Relaxed surfaces of BaPd3Au2 (Cmmm)

Miller indices refer to the conventional cell with roughly a = 5.7 Å, b = 9.6 Å, c = 4.5 Å. A slab's termination, or an adsorbate's site, needn't be the most stable one. Unless it was free, the lattice is the bulk crystal's, which may come from another functional.

A (131) slab (16 Au, 8 Ba and 24 Pd atoms), relaxed in r2SCAN:
48
Lattice="7.2092 0 0 -1.1959 14.2786 0 0 0 25.2803" pbc="T T F"
Au 6.887 0.352 8.23
Ba 4.449 2.608 8.901
Ba 3.846 9.687 8.955
Pd 0.679 2.664 9.11
Au 4.118 6.298 9.106
Au 3.45 13.386 9.076
Pd 0.065 9.689 9.175
Pd 5.902 12.097 9.238
Pd 2.167 0.33 9.29
Pd 6.558 5.138 9.299
Pd 1.52 7.4 9.295
Au 1.293 11.99 10.145
Au 1.922 4.863 10.215
Pd 2.325 2.328 11.246
Pd 4.474 4.701 11.324
Pd 1.726 9.488 11.275
Pd 3.835 11.798 11.309
Au -0.234 3.514 11.522
Pd 3.047 7.103 11.518
Au -0.84 10.65 11.541
Pd 2.438 14.198 11.528
Ba 6.583 7.173 11.556
Ba 5.984 14.267 11.556
Au 4.705 2.27 12.614
Au 4.11 9.414 12.666
Au 2.446 1.034 13.739
Ba 2.231 4.512 13.725
Ba 1.635 11.696 13.724
Pd 5.767 4.581 13.762
Au 1.84 8.17 13.759
Pd 5.181 11.765 13.752
Pd -0.12 2.196 14.005
Pd 4.34 6.983 13.957
Pd -0.719 9.356 14.034
Pd 3.784 14.165 13.972
Au -0.316 6.822 15.065
Au -0.883 13.972 15.135
Pd 0.086 4.284 15.986
Pd 2.257 6.547 15.981
Pd -0.561 11.354 15.99
Pd 1.717 13.865 16.042
Pd 1.541 1.995 16.105
Au 4.697 5.386 16.175
Pd 0.927 9.02 16.171
Au 4.169 12.576 16.205
Ba 4.968 1.997 16.325
Ba 4.366 9.076 16.379
Au 1.928 11.332 17.05

A (131) slab with H added as an adsorbate (16 Au, 8 Ba, 1 H and 24 Pd atoms), relaxed in r2SCAN with the first 25 atoms held:
49
Lattice="7.2092 0 0 -1.1959 14.2786 0 0 0 25.2803" pbc="T T F"
Au 6.887 0.352 6.98
Ba 4.449 2.608 7.651
Ba 3.846 9.687 7.705
Au 3.45 13.386 7.826
Pd 0.679 2.664 7.86
Au 4.118 6.298 7.856
Pd 0.065 9.689 7.925
Pd 2.167 0.33 8.04
Pd 6.558 5.138 8.049
Pd 1.52 7.4 8.045
Pd 5.902 12.097 7.988
Au 1.293 11.99 8.895
Au 1.922 4.863 8.965
Pd 2.325 2.328 9.996
Pd 1.726 9.488 10.025
Pd 4.474 4.701 10.074
Pd 3.835 11.798 10.059
Au -0.234 3.514 10.272
Pd 3.047 7.103 10.268
Ba 6.583 7.173 10.306
Au -0.84 10.65 10.291
Pd 2.438 14.198 10.278
Ba 5.984 14.267 10.306
Au 4.705 2.27 11.364
Au 4.11 9.414 11.416
Au 2.436 1.035 12.487
Ba 2.223 4.498 12.502
Pd 5.765 4.588 12.54
Au 1.842 8.173 12.503
Ba 1.634 11.693 12.47
Pd 5.171 11.766 12.502
Pd 4.342 6.972 12.685
Pd 3.781 14.178 12.735
Pd -0.129 2.214 12.764
Pd -0.716 9.366 12.773
Au -0.315 6.834 13.804
Au -0.878 13.958 13.849
Pd 2.261 6.575 14.727
Pd -0.565 11.354 14.748
Pd 0.093 4.333 14.81
Pd 1.716 13.863 14.758
Pd 1.505 1.953 14.9
Au 4.703 5.424 14.927
Pd 0.925 9.032 14.913
Au 4.171 12.587 14.958
Ba 4.99 2.016 15.119
Ba 4.361 9.088 15.12
Au 1.932 11.34 15.797
H 0.947 3.264 15.852

A (131) slab with H added as an adsorbate (16 Au, 8 Ba, 1 H and 24 Pd atoms), relaxed in r2SCAN with the first 25 atoms held:
49
Lattice="7.2092 0 0 -1.1959 14.2786 0 0 0 25.2803" pbc="T T F"
Au 6.887 0.352 6.98
Ba 4.449 2.608 7.651
Ba 3.846 9.687 7.705
Au 3.45 13.386 7.826
Pd 0.679 2.664 7.86
Au 4.118 6.298 7.856
Pd 0.065 9.689 7.925
Pd 2.167 0.33 8.04
Pd 6.558 5.138 8.049
Pd 1.52 7.4 8.045
Pd 5.902 12.097 7.988
Au 1.293 11.99 8.895
Au 1.922 4.863 8.965
Pd 2.325 2.328 9.996
Pd 1.726 9.488 10.025
Pd 4.474 4.701 10.074
Pd 3.835 11.798 10.059
Au -0.234 3.514 10.272
Pd 3.047 7.103 10.268
Ba 6.583 7.173 10.306
Au -0.84 10.65 10.291
Pd 2.438 14.198 10.278
Ba 5.984 14.267 10.306
Au 4.705 2.27 11.364
Au 4.11 9.414 11.416
Au 2.451 1.045 12.494
Ba 2.233 4.531 12.5
Pd 5.767 4.579 12.514
Au 1.856 8.144 12.535
Ba 1.633 11.692 12.473
Pd 5.179 11.758 12.501
Pd 4.377 6.972 12.648
Pd -0.11 2.192 12.745
Pd 3.786 14.162 12.717
Pd -0.708 9.348 12.779
Au -0.309 6.813 13.822
Au -0.884 13.969 13.875
Pd 0.047 4.261 14.729
Pd -0.56 11.362 14.74
Pd 1.718 13.862 14.786
Pd 1.526 1.981 14.87
Au 4.734 5.413 14.93
Pd 2.214 6.549 14.861
Pd 0.922 9.024 14.92
Au 4.17 12.575 14.952
Ba 4.972 1.988 15.07
Ba 4.352 9.067 15.107
Au 1.933 11.332 15.797
H 3.266 5.604 15.868

A (131) slab with S added as an adsorbate (16 Au, 8 Ba, 24 Pd and 1 S atoms), relaxed in r2SCAN with the first 25 atoms held:
49
Lattice="7.2092 0 0 -1.1959 14.2786 0 0 0 25.2803" pbc="T T F"
Au 6.887 0.352 6.98
Ba 4.449 2.608 7.651
Ba 3.846 9.687 7.705
Au 3.45 13.386 7.826
Pd 0.679 2.664 7.86
Au 4.118 6.298 7.856
Pd 0.065 9.689 7.925
Pd 2.167 0.33 8.04
Pd 6.558 5.138 8.049
Pd 1.52 7.4 8.045
Pd 5.902 12.097 7.988
Au 1.293 11.99 8.895
Au 1.922 4.863 8.965
Pd 2.325 2.328 9.996
Pd 1.726 9.488 10.025
Pd 4.474 4.701 10.074
Pd 3.835 11.798 10.059
Au -0.234 3.514 10.272
Pd 3.047 7.103 10.268
Ba 6.583 7.173 10.306
Au -0.84 10.65 10.291
Pd 2.438 14.198 10.278
Ba 5.984 14.267 10.306
Au 4.705 2.27 11.364
Au 4.11 9.414 11.416
Ba 2.199 4.535 12.417
Au 2.443 1.018 12.471
Pd 5.807 4.581 12.518
Ba 1.633 11.706 12.477
Pd 5.176 11.783 12.502
Pd 4.346 6.952 12.643
Au 1.84 8.122 12.557
Pd 3.816 14.205 12.746
Pd -0.114 2.191 12.758
Pd -0.706 9.381 12.784
Au -0.438 6.869 13.893
Au -0.85 14.032 13.962
Pd -0.572 11.373 14.74
Pd 1.688 2.157 14.818
Pd 0.042 4.382 14.841
Au 4.576 5.283 14.835
Pd 1.756 13.924 14.785
Pd 2.076 6.502 14.877
Pd 0.918 9.036 14.933
Au 4.183 12.599 14.959
Ba 4.32 9.071 15.088
Ba 5.018 1.994 15.177
S 2.303 4.269 15.708
Au 1.924 11.37 15.776

A (110) slab with H added as an adsorbate (8 Au, 4 Ba, 1 H and 12 Pd atoms), relaxed in r2SCAN with the first 14 atoms held:
25
Lattice="7.1643 0 0 1.5259 6.9999 0 0 0 25.5296" pbc="T T F"
Au 3.028 5.318 6.756
Ba 6.52 5.215 6.978
Pd 0.165 0.143 8.313
Pd 4.287 3.449 8.365
Au 4.786 0.857 9.084
Pd 6.801 2.672 9.147
Au 1.816 4.449 9.112
Pd 4.103 6.111 9.118
Pd 2.195 1.763 9.512
Pd 6.512 5.243 10.058
Ba 0.051 0.071 11.496
Au 3.442 0.114 11.505
Au 0.903 3.386 11.525
Ba 4.294 3.429 11.533
Pd 6.519 5.289 12.975
Pd 2.118 1.747 13.453
Au 6.709 2.653 13.935
Pd 1.754 4.379 13.935
Au 4.016 6.031 13.894
Pd 4.645 0.802 13.994
Pd 0.043 0.048 14.654
Pd 4.173 3.368 14.821
H 4.581 1.82 15.381
Ba 6.486 5.297 16.082
Au 2.802 5.218 16.298

A (110) slab with H added as an adsorbate (8 Au, 4 Ba, 1 H and 12 Pd atoms), relaxed in r2SCAN with the first 14 atoms held:
25
Lattice="7.1643 0 0 1.5259 6.9999 0 0 0 25.5296" pbc="T T F"
Au 3.028 5.318 6.756
Ba 6.52 5.215 6.978
Pd 0.165 0.143 8.313
Pd 4.287 3.449 8.365
Au 4.786 0.857 9.084
Pd 6.801 2.672 9.147
Au 1.816 4.449 9.112
Pd 4.103 6.111 9.118
Pd 2.195 1.763 9.512
Pd 6.512 5.243 10.058
Ba 0.051 0.071 11.496
Au 3.442 0.114 11.505
Au 0.903 3.386 11.525
Ba 4.294 3.429 11.533
Pd 6.513 5.259 12.974
Pd 2.138 1.772 13.553
Pd 1.755 4.416 13.926
Au 4.034 6.051 13.899
Pd 4.705 0.792 13.957
Au 6.718 2.65 13.959
Pd 0.066 0.07 14.67
Pd 4.198 3.416 14.747
H 3.521 1.808 14.776
Ba 6.542 5.337 16.091
Au 2.839 5.224 16.295

A (110) slab with S added as an adsorbate (8 Au, 4 Ba, 12 Pd and 1 S atoms), relaxed in r2SCAN with the first 14 atoms held:
25
Lattice="7.1643 0 0 1.5259 6.9999 0 0 0 25.5296" pbc="T T F"
Au 3.028 5.318 6.756
Ba 6.52 5.215 6.978
Pd 0.165 0.143 8.313
Pd 4.287 3.449 8.365
Au 4.786 0.857 9.084
Pd 6.801 2.672 9.147
Au 1.816 4.449 9.112
Pd 4.103 6.111 9.118
Pd 2.195 1.763 9.512
Pd 6.512 5.243 10.058
Ba 0.051 0.071 11.496
Au 3.442 0.114 11.505
Au 0.903 3.386 11.525
Ba 4.294 3.429 11.533
Pd 6.531 5.266 12.948
Pd 2.21 1.769 13.428
Pd 4.667 0.764 13.913
Au 6.844 2.716 13.89
Pd 1.809 4.464 13.929
Au 4.043 6.036 13.916
Pd 0.142 0.137 14.904
Pd 4.161 3.317 14.911
S 5.696 1.69 15.797
Ba 6.525 5.259 16.123
Au 2.881 5.203 16.326

A (110) slab with S added as an adsorbate (8 Au, 4 Ba, 12 Pd and 1 S atoms), relaxed in r2SCAN with the first 14 atoms held:
25
Lattice="7.1643 0 0 1.5259 6.9999 0 0 0 25.5296" pbc="T T F"
Au 3.028 5.318 6.756
Ba 6.52 5.215 6.978
Pd 0.165 0.143 8.313
Pd 4.287 3.449 8.365
Au 4.786 0.857 9.084
Pd 6.801 2.672 9.147
Au 1.816 4.449 9.112
Pd 4.103 6.111 9.118
Pd 2.195 1.763 9.512
Pd 6.512 5.243 10.058
Ba 0.051 0.071 11.496
Au 3.442 0.114 11.505
Au 0.903 3.386 11.525
Ba 4.294 3.429 11.533
Pd 6.497 5.291 12.989
Pd 2.055 1.806 13.618
Au 3.975 6.017 13.848
Pd 4.663 0.815 13.946
Au 6.647 2.717 13.947
Pd 1.705 4.443 13.938
Pd 7.157 0.094 14.635
Pd 4.163 3.484 14.912
S 3.276 1.51 15.622
Ba 6.422 5.461 16.167
Au 2.741 5.337 16.305

A (110) slab (8 Au, 4 Ba and 12 Pd atoms), relaxed in r2SCAN with the first 14 atoms held:
24
Lattice="7.1643 0 0 1.5259 6.9999 0 0 0 25.5296" pbc="T T F"
Au 3.028 5.318 6.756
Ba 6.52 5.215 6.978
Pd 0.165 0.143 8.313
Pd 4.287 3.449 8.365
Au 4.786 0.857 9.084
Pd 6.801 2.672 9.147
Au 1.816 4.449 9.112
Pd 4.103 6.111 9.118
Pd 2.195 1.763 9.512
Pd 6.512 5.243 10.058
Ba 0.051 0.071 11.496
Au 3.442 0.114 11.505
Au 0.903 3.386 11.525
Ba 4.294 3.429 11.533
Pd 6.523 5.251 12.971
Pd 2.152 1.734 13.512
Pd 4.706 0.824 13.885
Pd 1.766 4.376 13.913
Au 4.051 6.046 13.913
Au 6.724 2.635 13.954
Pd 0.049 0.032 14.656
Pd 4.185 3.359 14.708
Ba 6.512 5.291 16.052
Au 2.842 5.175 16.268

A (201) slab (16 Au, 8 Ba and 24 Pd atoms), relaxed in r2SCAN:
48
Lattice="7.1643 0 0 -1.3833 14.2617 0 0 0 25.3509" pbc="T T F"
Pd -1.033 13.946 8.14
Ba 2.116 4.534 8.899
Ba 1.427 11.755 8.855
Au 2.492 0.912 9.115
Au 5.778 4.572 9.081
Au 1.799 8.066 9.082
Au 5.119 11.69 9.114
Pd -0.025 2.116 9.257
Pd 4.349 6.879 9.284
Pd -0.639 9.241 9.3
Pd 3.695 14.086 9.272
Pd 3.956 9.419 10.233
Pd 4.617 2.311 10.254
Pd 2.114 2.526 11.314
Pd 4.16 4.791 11.294
Pd 1.441 9.671 11.295
Pd 3.465 11.888 11.319
Au 6.747 3.624 11.538
Ba -0.659 7.106 11.541
Au 2.822 7.208 11.549
Ba -1.335 14.212 11.547
Au 3.559 0.075 11.561
Au 6.039 10.712 11.57
Pd 1.836 4.841 12.683
Pd 1.126 11.979 12.668
Au 0.786 2.484 13.79
Ba 4.297 2.609 13.804
Au 4.087 6.109 13.781
Au 0.14 9.613 13.802
Ba 3.62 9.715 13.81
Au 3.379 13.196 13.813
Pd 2.231 0.033 14.037
Pd 6.662 4.933 14.032
Pd 1.521 7.15 14.056
Pd 5.966 12.029 14.057
Pd 6.892 0.248 15.097
Pd 6.17 7.402 15.118
Pd 4.371 0.443 16.093
Pd 6.431 2.735 16.079
Pd 3.601 7.579 16.051
Pd 5.777 9.941 16.067
Au 1.853 1.647 16.236
Au 5.007 5.13 16.237
Au 1.163 8.754 16.269
Au 4.348 12.249 16.27
Ba 1.535 5.066 16.496
Ba 0.846 12.287 16.452
Pd 3.994 2.875 17.211

A (201) slab with H added as an adsorbate (16 Au, 8 Ba, 1 H and 24 Pd atoms), relaxed in r2SCAN with the first 25 atoms held:
49
Lattice="7.1643 0 0 -1.3833 14.2617 0 0 0 25.3509" pbc="T T F"
Pd -1.033 13.946 6.89
Ba 2.116 4.534 7.649
Ba 1.427 11.755 7.605
Au 5.778 4.572 7.831
Au 1.799 8.066 7.832
Au 2.492 0.912 7.865
Au 5.119 11.69 7.864
Pd -0.025 2.116 8.007
Pd 4.349 6.879 8.034
Pd -0.639 9.241 8.05
Pd 3.695 14.086 8.022
Pd 4.617 2.311 9.004
Pd 3.956 9.419 8.983
Pd 4.16 4.791 10.044
Pd 1.441 9.671 10.045
Pd 2.114 2.526 10.064
Pd 3.465 11.888 10.069
Au 3.559 0.075 10.311
Au 6.747 3.624 10.288
Ba -0.659 7.106 10.291
Au 2.822 7.208 10.299
Au 6.039 10.712 10.32
Ba -1.335 14.212 10.297
Pd 1.836 4.841 11.433
Pd 1.126 11.979 11.418
Au 0.8 2.497 12.545
Au 4.081 6.109 12.529
Ba 4.304 2.604 12.552
Au 0.111 9.635 12.58
Ba 3.619 9.726 12.576
Au 3.359 13.185 12.576
Pd 5.95 12.075 12.748
Pd 2.211 0.046 12.772
Pd 6.66 4.929 12.78
Pd 1.508 7.16 12.792
Pd 6.872 0.262 13.838
Pd 6.169 7.399 13.857
Pd 4.366 0.444 14.826
Pd 6.429 2.744 14.833
Pd 3.594 7.572 14.798
Pd 5.727 9.87 14.91
Au 1.846 1.638 14.989
Au 5.003 5.132 14.985
Au 1.146 8.74 15.018
Au 4.345 12.287 15.02
Ba 1.538 5.058 15.239
Ba 0.802 12.281 15.172
Pd 3.987 2.874 15.956
H 4.731 10.859 15.951

A (201) slab with H added as an adsorbate (16 Au, 8 Ba, 1 H and 24 Pd atoms), relaxed in r2SCAN with the first 25 atoms held:
49
Lattice="7.1643 0 0 -1.3833 14.2617 0 0 0 25.3509" pbc="T T F"
Pd -1.033 13.946 6.89
Ba 2.116 4.534 7.649
Ba 1.427 11.755 7.605
Au 5.778 4.572 7.831
Au 1.799 8.066 7.832
Au 2.492 0.912 7.865
Au 5.119 11.69 7.864
Pd -0.025 2.116 8.007
Pd 4.349 6.879 8.034
Pd -0.639 9.241 8.05
Pd 3.695 14.086 8.022
Pd 4.617 2.311 9.004
Pd 3.956 9.419 8.983
Pd 4.16 4.791 10.044
Pd 1.441 9.671 10.045
Pd 2.114 2.526 10.064
Pd 3.465 11.888 10.069
Au 3.559 0.075 10.311
Au 6.747 3.624 10.288
Ba -0.659 7.106 10.291
Au 2.822 7.208 10.299
Au 6.039 10.712 10.32
Ba -1.335 14.212 10.297
Pd 1.836 4.841 11.433
Pd 1.126 11.979 11.418
Au 0.786 2.479 12.538
Au 4.076 6.112 12.546
Ba 3.6 9.737 12.511
Ba 4.298 2.602 12.559
Au 0.139 9.634 12.574
Au 3.373 13.197 12.567
Pd 2.226 0.041 12.781
Pd 6.653 4.919 12.779
Pd 1.528 7.152 12.797
Pd 5.966 12.036 12.8
Pd 6.189 7.381 13.847
Pd 6.888 0.249 13.855
Pd 6.433 2.744 14.832
Pd 3.651 7.72 14.819
Pd 5.648 9.868 14.831
Pd 4.369 0.432 14.859
Au 1.85 1.643 14.989
Au 4.988 5.145 14.983
Au 1.14 8.748 15.009
Au 4.357 12.252 15.014
Ba 1.528 5.051 15.242
Ba 0.853 12.301 15.195
H 4.464 8.96 15.687
Pd 3.989 2.882 15.95

A (201) slab with S added as an adsorbate (16 Au, 8 Ba, 24 Pd and 1 S atoms), relaxed in r2SCAN with the first 25 atoms held:
49
Lattice="7.1643 0 0 -1.3833 14.2617 0 0 0 25.3509" pbc="T T F"
Pd -1.033 13.946 6.89
Ba 2.116 4.534 7.649
Ba 1.427 11.755 7.605
Au 5.778 4.572 7.831
Au 1.799 8.066 7.832
Au 2.492 0.912 7.865
Au 5.119 11.69 7.864
Pd -0.025 2.116 8.007
Pd 4.349 6.879 8.034
Pd -0.639 9.241 8.05
Pd 3.695 14.086 8.022
Pd 4.617 2.311 9.004
Pd 3.956 9.419 8.983
Pd 4.16 4.791 10.044
Pd 1.441 9.671 10.045
Pd 2.114 2.526 10.064
Pd 3.465 11.888 10.069
Au 3.559 0.075 10.311
Au 6.747 3.624 10.288
Ba -0.659 7.106 10.291
Au 2.822 7.208 10.299
Au 6.039 10.712 10.32
Ba -1.335 14.212 10.297
Pd 1.836 4.841 11.433
Pd 1.126 11.979 11.418
Au 0.774 2.468 12.547
Ba 3.625 9.711 12.513
Au 3.363 13.219 12.548
Ba 4.294 2.601 12.562
Au 4.064 6.159 12.593
Au 0.082 9.664 12.599
Pd 1.504 7.194 12.726
Pd 5.933 12.098 12.73
Pd 2.191 0.03 12.781
Pd 6.645 4.915 12.774
Pd 6.277 7.362 13.925
Pd 6.869 0.202 13.956
Pd 4.338 0.411 14.844
Pd 6.436 2.732 14.843
Au 1.268 8.841 14.94
Au 4.256 12.154 14.937
Au 1.845 1.643 14.992
Au 4.998 5.116 14.983
Pd 3.81 7.657 14.974
Pd 5.75 9.777 14.96
Ba 1.543 5.097 15.193
Ba 0.792 12.274 15.223
S 3.516 9.855 15.852
Pd 3.994 2.857 15.956
